Relaxed surfaces of NaGaSnO4 (Pnma)

Miller indices refer to the conventional cell with roughly a = 9.3 Å, b = 3.1 Å, c = 10.9 Å. A slab's termination, or an adsorbate's site, needn't be the most stable one. Unless it was free, the lattice is the bulk crystal's, which may come from another functional.

A (001) slab (4 Ga, 4 Na, 16 O and 4 Sn atoms), relaxed in r2SCAN:
28
Lattice="3.0576 0 0 0 9.2534 0 0 0 25.0436" pbc="T T F"
O 2.293 4.495 7.407
O 0.764 1.785 8.232
Na 2.293 6.884 8.179
Sn 0.764 3.813 8.484
Ga 2.293 0.675 8.785
O 0.764 8.592 8.854
O 0.764 5.731 9.576
O 2.293 3.53 9.989
O 2.293 0.647 10.664
Sn 2.293 5.398 10.951
Ga 0.764 8.659 10.965
Na 0.764 2.349 11.445
O 2.293 7.399 11.44
O 0.764 4.816 12.174
O 0.764 0.189 12.87
O 2.293 2.772 13.604
Na 0.764 6.975 13.599
Sn 2.293 0.772 14.093
Ga 0.764 4.032 14.079
O 2.293 5.274 14.38
O 2.293 8.156 15.055
O 0.764 1.104 15.468
O 0.764 3.966 16.19
Ga 2.293 5.302 16.258
Sn 0.764 8.44 16.559
O 0.764 6.412 16.812
Na 2.293 2.258 16.864
O 2.293 9.122 17.637
